Relaxed structures from a DFT study of an O vacancy in amorphous In-Ga-Zn oxide (In:Ga:Zn = 3:2:1)

They can include metastable forms and reference structures, such as a clean host or a free molecule. Learned potentials proposed many of the starting structures, and made any amorphous part.

A periodic cell (Ga24In36O101Zn12, charge +2), relaxed in HSE06:
173
Lattice="12.9798 0 0 0 12.9798 0 0 0 12.9798" pbc="T T T"
O 2.323 3.281 0.026
In 1.553 10.909 0
O 1.85 6.743 0.068
O 4.474 4.933 0.249
O 3.633 11.164 0.17
Ga 10.056 1.137 0.52
In 8.05 3.264 0.54
In 8.188 7.588 0.537
O 0.447 9.26 0.588
O 8.203 1.117 0.743
In 10.967 5.077 0.728
In 4.53 2.911 0.755
O 4.324 8.518 0.869
O 8.948 5.476 1.052
O 11.19 12.812 1.091
Zn 4.042 12.93 1.119
Ga 0.949 3.709 1.186
O 12.09 6.803 1.2
O 10.162 2.86 1.284
In 9.923 10.881 1.317
Ga 5.706 5.762 1.447
In 0.256 0.406 1.55
Zn 2.857 7.448 1.589
Ga 4.624 10.126 1.682
O 9.387 8.707 1.824
O 0.826 11.434 1.886
O 6.752 4.138 1.995
O 2.443 0.461 2.149
O 0.13 2.348 2.127
O 5.377 11.824 2.098
O 5.439 1.486 2.15
In 7.084 0.165 2.257
O 1.537 4.897 2.51
O 4.276 6.285 2.591
O 6.921 6.811 2.553
O 8.416 11.6 2.577
O 3.952 3.441 2.75
In 0.056 9.485 2.653
O 11.461 4.802 2.91
O 11.185 10.488 2.889
In 0.048 6.292 3.048
O 1.526 7.883 2.969
O 3.216 10.386 2.969
In 8.22 5.228 3.15
In 11.337 2.758 3.151
O 5.825 9.532 3.21
Ga 3.203 4.984 3.358
Zn 6.135 2.87 3.524
Ga 10.063 8.185 3.493
Ga 1.852 11.862 3.47
In 3.414 1.625 3.568
O 10.505 0.882 3.786
O 11.881 7.992 3.849
O 0.232 0.084 3.946
In 5.602 7.601 3.966
In 7.635 10.286 3.959
O 7.503 1.287 4.164
In 4.694 11.304 4.214
In 11.42 11.989 4.223
O 9.321 3.56 4.344
O 9.438 6.505 4.271
O 0.912 10.463 4.381
In 2.444 9.047 4.642
O 3.143 12.742 4.611
Ga 9.185 1.677 4.731
O 9.118 9.172 4.748
O 6.632 4.356 4.811
Zn 10.903 5.203 4.826
O 3.814 7.538 4.877
O 4.954 1.94 5.038
O 1.999 2.38 5.026
O 6.538 11.764 4.976
Ga 0.486 1.369 5.226
O 3.178 4.854 5.205
O 12.879 5.651 5.187
O 12.218 2.72 5.302
Zn 12.57 7.58 5.745
O 6.561 8.167 5.764
O 3.917 10.227 5.791
In 6.35 0.616 5.937
In 1.212 4.188 5.986
Zn 8.474 7.691 5.99
In 4.995 3.757 6.182
In 8.252 4.065 6.198
O 1.4 8.053 6.233
O 11.171 11.465 6.185
Zn 3.071 1.093 6.364
O 9.552 1.729 6.552
In 3.377 6.626 6.628
O 10.416 4.659 6.737
O 10.838 7.729 6.72
O 1.046 0.572 6.848
O 7.997 5.926 7.017
O 6.884 2.625 7.092
O 4.527 0.003 7.23
Ga 4.252 11.145 7.319
O 3.689 2.717 7.443
In 11.357 2.85 7.383
Ga 5.847 8.688 7.372
O 5.04 5.416 7.471
In 10.583 9.752 7.496
In 12.641 12.137 7.529
O 2.021 5.416 7.637
O 8.505 9.39 7.622
O 7.558 12.892 7.62
Zn 1.518 9.285 7.657
O 0.473 3.135 7.812
Ga 10.614 6.194 7.768
O 4.098 8.193 7.839
Ga 9.661 0.374 7.935
O 5.921 10.477 7.884
O 12.683 10.136 8.125
O 11.497 0.834 8.192
O 2.681 10.764 8.227
Ga 6.622 5.954 8.265
Ga 7.73 11.042 8.285
O 9.663 11.604 8.55
Ga 7.185 1.582 8.603
Ga 0.825 1.6 8.812
O 6.583 7.717 8.809
In 2.843 3.928 8.916
Zn 4.226 1.023 8.959
O 12.027 6.26 8.966
Zn 0.936 6.405 8.991
O 9.503 6.555 9.194
O 8.867 1.468 9.282
O 1.566 8.198 9.333
O 0.707 12.734 9.371
O 10.911 3.447 9.466
O 2.544 1.85 9.586
In 8.399 8.383 9.615
O 10.591 8.983 9.678
Ga 2.175 11.665 9.728
O 5.873 1.485 9.777
In 3.567 8.334 9.831
O 7.028 5.078 9.859
O 7.874 10.406 10.125
In 12.801 9.594 10.213
O 1.335 4.951 10.325
O 3.698 12.43 10.33
Ga 11.041 7.152 10.394
Ga 9.832 2.398 10.514
O 0.202 2.084 10.615
O 3.922 4.149 10.619
Zn 9.944 10.871 10.556
In 12.436 4.153 10.779
In 8.86 5.414 10.857
O 4.728 9.559 11.009
O 1.617 10.44 10.964
O 11.767 11.244 10.987
In 12.314 0.195 11.14
O 4.29 6.918 11.181
O 12.475 7.878 11.301
In 5.664 4.901 11.388
O 10.912 5.562 11.482
O 8.872 7.437 11.504
Ga 4.554 11.319 11.516
O 8.883 3.516 11.607
Zn 5.933 1.154 11.665
O 10.558 1.191 11.688
In 2.23 1.659 11.661
In 2.735 5.31 11.924
Ga 7.413 10.722 11.937
O 6.178 12.099 11.931
Ga 5.291 8.15 12.294
O 6.248 3.012 12.397
O 9.152 11.027 12.421
O 0.986 0.096 12.499
O 4.091 1.19 12.555
O 6.425 6.542 12.82
O 6.826 9.199 12.79
O 12.666 4.159 12.919
Ga 0.207 7.557 12.946

A periodic cell (Ga24In36O101Zn12, charge +2), relaxed in r2SCAN:
173
Lattice="12.9798 0 0 0 12.9798 0 0 0 12.9798" pbc="T T T"
O 2.406 3.345 0.018
Ga 0.24 7.491 0.018
O 6.538 9.6 0.036
In 1.708 10.847 0.056
O 3.762 11.255 0.058
O 1.874 6.696 0.164
O 4.526 5.065 0.274
In 8.082 3.294 0.5
Ga 10.074 1.083 0.558
In 8.325 7.46 0.643
O 0.548 9.203 0.632
In 4.592 2.987 0.71
In 10.982 4.995 0.706
O 8.221 1.119 0.762
O 4.25 8.624 0.858
Zn 4.102 0.018 1.036
Ga 0.976 3.702 1.143
O 8.963 5.413 1.096
O 10.204 2.851 1.228
O 12.049 6.793 1.221
O 11.215 12.78 1.176
In 9.909 10.853 1.337
Ga 5.213 10.135 1.368
Ga 5.735 5.798 1.476
In 0.334 0.374 1.577
Zn 2.859 7.558 1.603
O 2.489 0.732 1.877
O 9.375 8.706 1.931
O 6.75 4.16 1.994
O 0.94 11.401 1.953
O 5.41 11.878 2.022
O 5.48 1.522 2.071
O 0.1 2.352 2.062
In 7.132 0.18 2.325
O 1.54 4.851 2.519
O 7.013 6.804 2.508
O 4.303 6.375 2.669
In 0.064 9.432 2.686
O 8.469 11.58 2.679
O 4.038 3.505 2.753
O 11.429 4.777 2.924
O 11.208 10.445 2.899
In 0.027 6.218 3.062
O 1.573 7.788 3.057
O 5.921 9.571 3.057
O 3.121 10.319 3.13
In 11.336 2.728 3.157
In 8.238 5.17 3.226
Ga 3.204 5.003 3.335
In 3.364 1.648 3.476
Zn 6.118 2.857 3.502
Ga 10.095 8.185 3.6
Ga 1.739 11.686 3.664
O 10.43 0.895 3.813
In 5.665 7.654 3.815
O 0.178 0.012 3.933
O 11.927 7.944 3.89
In 7.673 10.258 4.118
In 4.655 11.317 4.058
O 7.482 1.337 4.158
In 11.279 11.972 4.246
O 9.447 6.516 4.321
O 9.328 3.618 4.4
O 0.809 10.311 4.547
O 3.054 12.726 4.538
In 2.492 8.961 4.643
Ga 9.141 1.744 4.781
O 6.629 4.359 4.83
O 6.456 11.809 4.843
Zn 10.874 5.182 4.881
O 9.278 9.223 4.91
O 4.882 1.832 4.962
O 1.935 2.375 4.961
Ga 0.437 1.325 5.203
O 3.181 4.908 5.19
O 12.867 5.595 5.223
O 4.166 7.742 5.21
O 12.153 2.668 5.298
O 6.685 8.598 5.457
Zn 12.689 7.535 5.738
O 4.04 10.253 5.895
In 6.396 0.557 5.999
In 1.181 4.11 6.041
In 4.951 3.633 6.095
Zn 8.4 7.822 6.116
O 11.047 11.474 6.238
Zn 3.033 1.038 6.271
In 8.223 4.146 6.328
O 1.557 7.95 6.262
O 9.422 1.809 6.607
Ga 5.276 8.939 6.595
In 3.378 6.513 6.687
O 1.022 0.494 6.78
O 10.346 4.71 6.82
O 6.744 2.465 6.924
O 7.73 6.159 6.904
O 11.129 7.737 6.887
O 4.514 0.037 7.231
O 7.759 12.466 7.328
O 3.556 2.663 7.36
In 11.233 2.761 7.392
Ga 4.285 11.238 7.474
O 4.949 5.135 7.631
Zn 1.396 9.279 7.609
In 10.584 9.689 7.621
In 12.534 12.188 7.556
O 2.01 5.318 7.658
O 0.334 3.037 7.806
O 8.47 9.079 7.79
O 5.87 10.329 7.836
Ga 9.431 0.188 7.924
Ga 10.861 6.202 7.869
O 4.421 7.911 7.91
O 12.719 10.177 8.159
O 11.253 0.736 8.26
Ga 6.591 5.68 8.259
O 2.772 10.558 8.333
Ga 7.684 10.806 8.281
Ga 7.186 2.309 8.721
O 7.725 4.115 8.693
O 9.646 11.396 8.712
Zn 4.23 1.098 8.91
Ga 0.902 1.674 8.897
In 3.1 3.991 8.928
O 12.182 5.722 9.01
Zn 0.979 6.339 9.055
O 9.634 6.592 9.241
O 8.638 1.285 9.28
O 1.539 8.153 9.276
O 0.748 12.768 9.351
O 10.714 3.338 9.509
O 5.811 1.75 9.702
O 2.595 1.961 9.658
In 3.552 8.498 9.732
Ga 2.157 11.623 9.731
In 8.231 8.163 9.765
O 10.691 8.953 9.777
O 6.903 6.404 9.931
In 9.164 4.802 10.162
O 7.682 10.173 10.152
O 3.726 12.441 10.151
O 1.479 4.884 10.342
In 12.833 9.472 10.254
Ga 9.777 2.041 10.496
O 0.159 2.087 10.639
O 4.165 4.31 10.617
Zn 10.021 10.748 10.613
In 12.446 4.216 10.67
Ga 10.74 7.277 10.865
O 4.794 9.641 10.921
O 1.685 10.367 10.977
O 11.858 11.138 11.093
In 12.373 0.111 11.151
O 4.196 7.06 11.183
O 12.486 7.705 11.338
In 5.786 5.255 11.414
Ga 4.634 11.437 11.397
O 8.818 3.278 11.491
O 10.757 5.461 11.498
Zn 5.977 1.331 11.555
O 10.551 0.963 11.711
In 2.243 1.671 11.726
O 9.099 7.767 11.692
O 6.251 12.27 11.737
In 2.799 5.357 11.917
Ga 7.406 10.83 11.895
O 6.291 3.222 12.326
Ga 5.185 8.272 12.273
O 9.153 11.018 12.402
O 1.05 0.034 12.489
O 4.185 1.267 12.452
O 12.74 4.229 12.848
O 6.433 6.795 12.85

A periodic cell (Ga24In36O101Zn12, charge +2), relaxed in HSE06:
173
Lattice="12.9798 0 0 0 12.9798 0 0 0 12.9798" pbc="T T T"
O 2.404 3.352 0.027
Ga 0.259 7.504 0.014
O 6.496 9.624 0.029
O 1.894 6.712 0.13
In 1.715 10.856 0.063
O 3.752 11.279 0.071
O 4.535 5.069 0.274
Ga 10.075 1.095 0.538
In 8.094 3.311 0.491
In 8.351 7.428 0.633
O 0.569 9.21 0.639
In 4.625 3.004 0.726
In 11 5.007 0.714
O 8.227 1.138 0.758
O 4.239 8.644 0.871
Zn 4.096 0.035 1.067
O 8.979 5.407 1.091
O 11.211 12.793 1.149
O 10.209 2.855 1.203
Ga 0.971 3.703 1.153
O 12.072 6.799 1.208
In 9.884 10.856 1.344
Ga 5.2 10.152 1.38
Ga 5.748 5.798 1.481
In 0.325 0.378 1.598
Zn 2.858 7.548 1.599
O 2.484 0.747 1.908
O 9.394 8.691 1.894
O 0.948 11.413 1.94
O 6.758 4.163 1.993
O 5.506 1.531 2.058
O 0.082 2.352 2.057
O 5.403 11.886 2.051
In 7.133 0.19 2.3
O 1.562 4.865 2.505
O 7.01 6.791 2.535
O 4.31 6.367 2.668
In 0.051 9.443 2.675
O 8.424 11.568 2.652
O 4.043 3.495 2.754
O 11.498 4.776 2.887
O 11.207 10.478 2.879
In 0.05 6.232 3.046
In 11.312 2.737 3.142
O 1.568 7.801 3.051
O 5.916 9.574 3.061
O 3.125 10.325 3.149
In 8.235 5.16 3.229
Ga 3.217 4.994 3.337
In 3.349 1.663 3.498
Zn 6.129 2.835 3.515
Ga 10.082 8.166 3.574
Ga 1.742 11.689 3.654
In 5.65 7.666 3.805
O 0.169 0.01 3.91
O 10.45 0.881 3.881
O 11.92 7.953 3.863
In 7.651 10.264 4.109
In 4.644 11.324 4.074
O 7.485 1.291 4.161
O 9.388 3.611 4.24
O 9.468 6.499 4.278
In 11.299 11.952 4.274
O 0.801 10.314 4.514
O 3.054 12.726 4.528
In 2.475 8.965 4.639
Ga 9.13 1.786 4.746
Zn 10.902 5.188 4.839
O 6.703 4.28 4.869
O 9.227 9.194 4.859
O 6.434 11.772 4.898
O 4.879 1.831 4.953
O 1.927 2.377 4.975
Ga 0.423 1.326 5.18
O 3.192 4.892 5.189
O 12.902 5.606 5.2
O 4.142 7.738 5.19
O 12.159 2.681 5.28
O 6.655 8.572 5.463
Zn 12.694 7.55 5.711
O 4.022 10.246 5.899
In 6.391 0.536 6.005
In 1.179 4.108 6.034
In 4.97 3.588 6.127
Zn 8.375 7.816 6.112
O 11.089 11.376 6.239
Zn 2.997 1.013 6.29
In 8.285 4.1 6.348
O 1.555 7.974 6.266
O 9.307 2.12 6.556
Ga 5.248 8.933 6.584
O 1.008 0.422 6.695
In 3.381 6.496 6.663
O 10.405 4.754 6.788
O 7.768 6.12 6.897
O 11.17 7.758 6.907
O 6.649 2.385 6.973
O 4.501 0.026 7.238
In 11.216 2.777 7.346
O 7.793 12.428 7.337
O 3.549 2.645 7.392
Ga 4.27 11.232 7.47
In 12.54 12.185 7.531
O 4.968 5.13 7.604
Zn 1.406 9.276 7.645
O 2.021 5.306 7.651
In 10.61 9.673 7.663
O 0.319 2.983 7.782
O 8.489 9.061 7.798
O 5.853 10.316 7.828
Ga 10.894 6.214 7.864
O 4.394 7.902 7.892
Ga 9.404 0.093 8.042
O 11.163 0.721 8.064
Ga 6.617 5.643 8.238
O 12.734 10.198 8.208
O 2.753 10.601 8.335
Ga 7.663 10.751 8.287
Ga 7.175 2.287 8.73
O 7.74 4.083 8.673
O 9.642 11.345 8.779
Zn 4.226 1.114 8.915
In 3.106 3.996 8.932
Ga 0.884 1.729 8.979
O 12.194 5.739 9.032
Zn 0.999 6.339 9.064
O 9.653 6.584 9.234
O 8.638 1.276 9.298
O 1.575 8.153 9.306
O 0.709 12.818 9.339
O 10.721 3.332 9.491
O 5.81 1.74 9.727
O 2.582 1.993 9.708
In 3.585 8.462 9.731
Ga 2.125 11.657 9.723
In 8.242 8.133 9.768
O 10.704 8.945 9.796
O 6.923 6.371 9.912
In 9.184 4.798 10.133
O 7.633 10.117 10.147
O 3.679 12.476 10.185
O 1.485 4.879 10.349
In 12.836 9.493 10.28
Ga 9.779 2.063 10.497
O 4.173 4.363 10.597
O 0.119 2.105 10.676
In 12.447 4.236 10.689
Zn 10.036 10.716 10.668
Ga 10.757 7.267 10.863
O 4.738 9.657 10.933
O 1.644 10.43 10.989
O 11.861 11.154 11.116
In 12.382 0.114 11.209
O 4.241 7.068 11.194
O 12.489 7.728 11.346
In 5.786 5.286 11.421
Ga 4.603 11.452 11.401
O 8.82 3.3 11.475
O 10.766 5.455 11.491
Zn 5.976 1.339 11.574
O 10.544 0.961 11.69
O 9.108 7.744 11.683
O 6.236 12.258 11.717
In 2.269 1.673 11.764
In 2.803 5.338 11.925
Ga 7.379 10.817 11.876
O 6.305 3.254 12.33
Ga 5.176 8.297 12.294
O 9.121 10.99 12.412
O 1.056 0.07 12.51
O 4.197 1.291 12.488
O 12.746 4.242 12.855
O 6.444 6.807 12.87

A periodic cell (Ga24In36O101Zn12), relaxed in r2SCAN:
173
Lattice="12.9798 0 0 0 12.9798 0 0 0 12.9798" pbc="T T T"
O 2.383 3.328 0.01
O 1.827 6.644 0.145
O 3.646 11.226 0.15
O 4.583 4.968 0.203
Ga 10.06 1.125 0.479
In 8.212 7.617 0.521
In 8.073 3.276 0.55
O 0.513 9.21 0.567
In 4.566 2.945 0.737
In 10.935 5.056 0.712
O 8.226 1.105 0.782
O 4.231 8.606 0.859
Ga 0.976 3.768 1.13
O 8.911 5.466 1.087
O 11.199 12.811 1.087
Zn 4.064 12.974 1.105
O 10.216 2.849 1.246
O 12.032 6.833 1.228
In 9.917 10.892 1.286
In 0.264 0.417 1.53
Ga 5.718 5.807 1.484
Zn 2.846 7.47 1.587
Ga 4.628 10.165 1.695
O 9.401 8.736 1.805
O 0.808 11.42 1.861
O 6.725 4.14 1.997
O 2.437 0.448 2.132
O 0.157 2.379 2.063
O 5.369 11.848 2.101
O 5.417 1.484 2.15
In 7.09 0.164 2.29
O 1.529 4.894 2.525
O 4.254 6.321 2.586
In 0.059 9.475 2.628
O 8.43 11.584 2.59
O 3.956 3.471 2.739
O 6.926 6.804 2.657
O 11.485 4.795 2.896
O 11.18 10.463 2.863
O 1.532 7.883 2.981
O 3.194 10.417 2.976
In 11.364 2.752 3.141
In 0.037 6.29 3.056
In 8.207 5.206 3.218
O 5.798 9.546 3.217
Ga 3.194 5.005 3.352
In 3.415 1.635 3.537
Zn 6.161 2.842 3.519
Ga 10.091 8.199 3.467
Ga 1.828 11.866 3.456
O 10.508 0.873 3.802
O 0.218 0.095 3.908
O 11.907 8.015 3.876
In 5.596 7.617 4.012
In 7.618 10.287 3.992
O 7.503 1.305 4.144
O 9.513 6.529 4.214
In 4.664 11.348 4.235
In 11.41 11.962 4.215
O 9.377 3.586 4.297
O 0.877 10.476 4.381
In 2.429 9.062 4.642
O 3.088 12.754 4.625
Ga 9.18 1.714 4.703
O 9.146 9.182 4.744
O 6.695 4.305 4.806
Zn 10.899 5.209 4.827
O 3.796 7.543 4.897
O 6.518 11.807 4.932
O 4.934 1.871 5.016
O 1.998 2.37 5.014
Ga 0.491 1.347 5.224
O 3.176 4.855 5.198
O 12.889 5.647 5.19
O 12.226 2.707 5.289
Zn 12.58 7.56 5.761
O 6.546 8.261 5.787
O 3.873 10.244 5.802
In 6.412 0.607 6.047
In 1.209 4.164 5.989
Zn 8.49 7.742 5.955
In 4.993 3.716 6.107
O 1.407 8.048 6.241
O 11.145 11.411 6.169
Zn 3.107 1.064 6.331
In 8.32 3.988 6.288
O 9.438 1.915 6.539
O 10.474 4.679 6.745
O 8.063 6.013 6.746
In 3.364 6.627 6.651
O 10.935 7.705 6.813
O 1.022 0.555 6.852
O 6.761 2.521 6.994
O 4.54 12.934 7.253
O 3.671 2.706 7.408
In 11.334 2.82 7.374
O 5.069 5.391 7.392
Ga 4.285 11.09 7.354
O 7.802 12.614 7.36
Ga 5.847 8.591 7.456
In 10.617 9.729 7.543
O 2.006 5.408 7.644
Zn 1.468 9.31 7.632
O 8.534 9.311 7.625
In 12.535 12.181 7.551
O 0.453 3.124 7.809
Ga 10.646 6.165 7.85
O 4.088 8.159 7.91
O 5.929 10.396 7.925
Ga 9.453 0.361 7.958
Ga 6.756 5.818 8.043
O 11.312 0.807 8.141
O 12.708 10.176 8.15
Ga 7.776 10.967 8.247
O 2.741 10.658 8.311
O 9.761 11.557 8.673
Ga 0.9 1.649 8.835
Ga 7.143 2.486 8.823
O 7.592 4.3 8.825
O 6.633 7.502 8.808
Zn 4.285 1.045 8.928
In 2.962 3.978 8.923
Zn 0.904 6.364 9.013
O 11.998 6.104 9.132
O 8.694 1.521 9.249
O 9.441 6.5 9.211
O 1.457 8.185 9.304
O 10.925 3.372 9.444
O 0.711 12.76 9.362
O 2.604 1.911 9.599
In 8.394 8.352 9.629
O 10.624 8.949 9.699
Ga 2.168 11.67 9.723
O 5.859 1.663 9.762
In 3.44 8.514 9.877
O 7.828 10.355 10.095
In 12.802 9.483 10.229
O 1.418 4.926 10.33
O 3.686 12.484 10.296
Ga 9.843 2.3 10.458
O 4.133 4.319 10.548
O 0.218 2.091 10.623
Ga 10.855 7.111 10.591
Zn 10.019 10.871 10.559
In 12.409 4.225 10.716
In 8.617 5.264 10.785
O 1.693 10.367 10.934
O 4.781 9.661 10.975
In 12.342 0.158 11.132
O 11.865 11.158 11.096
O 4.159 7.105 11.238
O 12.427 7.768 11.348
In 5.923 4.954 11.401
O 10.736 5.441 11.511
O 9.018 7.512 11.519
Ga 4.573 11.408 11.504
O 10.539 1.062 11.631
Zn 5.978 1.185 11.626
O 8.906 3.349 11.601
In 2.237 1.683 11.67
In 2.872 5.398 11.878
Ga 7.422 10.775 11.886
O 6.209 12.184 11.878
Ga 5.263 8.261 12.318
O 6.283 2.944 12.429
O 9.172 11.082 12.366
O 1.02 0.073 12.482
O 4.102 1.201 12.531
O 6.813 9.324 12.824
O 12.698 4.244 12.872
O 6.364 6.773 12.963
Ga 0.21 7.491 12.973
In 1.572 10.894 12.957

A periodic cell (Ga24In36O101Zn12), relaxed in HSE06:
173
Lattice="12.9798 0 0 0 12.9798 0 0 0 12.9798" pbc="T T T"
O 2.378 3.341 0.006
O 6.368 6.789 0.038
O 1.837 6.665 0.115
O 4.599 4.96 0.206
O 3.637 11.236 0.156
Ga 10.063 1.137 0.472
In 8.076 3.278 0.537
In 8.23 7.62 0.484
O 0.517 9.22 0.577
In 4.58 2.945 0.745
In 10.935 5.063 0.714
O 8.233 1.116 0.786
O 4.229 8.625 0.871
Ga 0.967 3.766 1.13
O 8.921 5.479 1.09
O 11.199 12.822 1.072
Zn 4.056 12.976 1.12
O 10.21 2.853 1.246
O 12.052 6.818 1.217
In 9.91 10.898 1.282
In 0.259 0.41 1.54
Ga 5.722 5.802 1.51
Zn 2.842 7.468 1.587
Ga 4.616 10.174 1.716
O 9.408 8.727 1.78
O 0.82 11.426 1.857
O 0.146 2.371 2.049
O 6.747 4.131 1.997
O 5.423 1.483 2.15
O 5.37 11.847 2.112
O 2.437 0.457 2.151
In 7.088 0.172 2.272
O 1.526 4.901 2.511
O 4.235 6.311 2.583
In 0.052 9.483 2.628
O 8.406 11.582 2.557
O 3.943 3.456 2.731
O 6.896 6.766 2.725
O 11.185 10.497 2.846
O 11.502 4.784 2.887
In 0.037 6.292 3.047
O 1.518 7.891 2.981
O 3.198 10.424 2.994
In 11.364 2.75 3.128
In 8.211 5.199 3.216
O 5.791 9.542 3.232
Ga 3.187 4.991 3.346
Ga 10.07 8.174 3.448
Zn 6.176 2.826 3.526
Ga 1.832 11.87 3.456
In 3.414 1.636 3.551
O 10.52 0.873 3.817
O 0.215 0.093 3.9
O 11.891 8.018 3.85
In 5.577 7.624 4.031
In 7.604 10.307 3.961
O 7.514 1.281 4.139
O 9.524 6.508 4.195
In 11.424 11.962 4.223
O 9.377 3.584 4.281
In 4.657 11.345 4.253
O 0.879 10.474 4.362
O 3.094 12.754 4.62
Ga 9.184 1.718 4.694
In 2.416 9.061 4.651
O 9.091 9.158 4.696
O 6.702 4.271 4.821
Zn 10.909 5.194 4.822
O 3.778 7.544 4.902
O 6.507 11.797 4.939
O 4.938 1.866 5.017
O 1.994 2.372 5.016
Ga 0.487 1.348 5.215
O 3.174 4.846 5.193
O 12.906 5.644 5.178
O 12.224 2.704 5.279
Zn 12.58 7.563 5.74
O 6.514 8.213 5.816
O 3.86 10.246 5.809
In 6.411 0.601 6.043
In 1.219 4.164 5.989
Zn 8.463 7.747 5.954
In 4.999 3.697 6.115
O 1.397 8.069 6.249
O 11.182 11.379 6.162
Zn 3.083 1.046 6.342
In 8.324 3.977 6.278
O 9.421 1.948 6.527
In 3.376 6.613 6.646
O 8.077 5.992 6.737
O 1.02 0.518 6.807
O 10.492 4.678 6.752
O 10.955 7.713 6.822
O 6.757 2.506 6.995
O 4.535 12.929 7.255
O 3.671 2.703 7.421
In 11.337 2.817 7.362
O 5.079 5.387 7.366
Ga 4.282 11.088 7.36
O 7.801 12.613 7.352
Ga 5.838 8.582 7.474
In 12.541 12.19 7.546
O 2.02 5.4 7.647
O 8.552 9.312 7.615
In 10.633 9.728 7.558
Zn 1.467 9.306 7.663
O 0.456 3.09 7.788
Ga 10.657 6.17 7.849
O 4.087 8.132 7.927
O 5.929 10.387 7.918
Ga 9.442 0.362 7.959
Ga 6.765 5.811 8.025
O 11.291 0.801 8.082
O 12.71 10.197 8.176
Ga 7.784 10.96 8.233
O 2.741 10.669 8.319
O 9.747 11.558 8.662
Ga 7.144 2.487 8.818
O 7.576 4.298 8.821
O 6.653 7.491 8.799
Zn 4.285 1.049 8.931
Ga 0.901 1.68 8.886
In 2.979 3.983 8.928
Zn 0.914 6.364 9.027
O 12.003 6.122 9.137
O 8.703 1.536 9.243
O 9.448 6.494 9.21
O 1.474 8.188 9.338
O 10.969 3.349 9.449
O 0.71 12.793 9.353
O 2.609 1.936 9.63
In 8.408 8.347 9.611
O 10.622 8.952 9.691
Ga 2.156 11.681 9.722
O 5.865 1.663 9.758
In 3.458 8.477 9.888
O 7.83 10.341 10.079
In 12.792 9.504 10.242
O 1.42 4.92 10.338
O 3.67 12.488 10.306
Ga 9.851 2.312 10.455
O 4.146 4.368 10.533
Ga 10.862 7.109 10.585
Zn 10.009 10.877 10.552
O 0.224 2.093 10.655
In 12.412 4.231 10.736
In 8.61 5.275 10.785
O 1.649 10.412 10.945
O 4.744 9.659 10.988
O 11.85 11.185 11.071
In 12.348 0.165 11.155
O 4.182 7.102 11.259
In 5.932 4.958 11.418
O 12.41 7.801 11.358
O 10.741 5.446 11.509
O 9.026 7.516 11.5
Ga 4.557 11.406 11.506
O 10.549 1.075 11.627
Zn 5.965 1.184 11.62
O 8.916 3.362 11.595
In 2.237 1.69 11.693
In 2.884 5.395 11.885
Ga 7.419 10.77 11.866
O 6.2 12.169 11.863
Ga 5.264 8.263 12.341
O 6.286 2.939 12.436
O 9.163 11.073 12.368
O 1.017 0.089 12.497
O 4.095 1.214 12.548
O 6.825 9.311 12.787
O 12.685 4.237 12.877
Ga 0.215 7.506 12.969
In 1.575 10.899 12.965
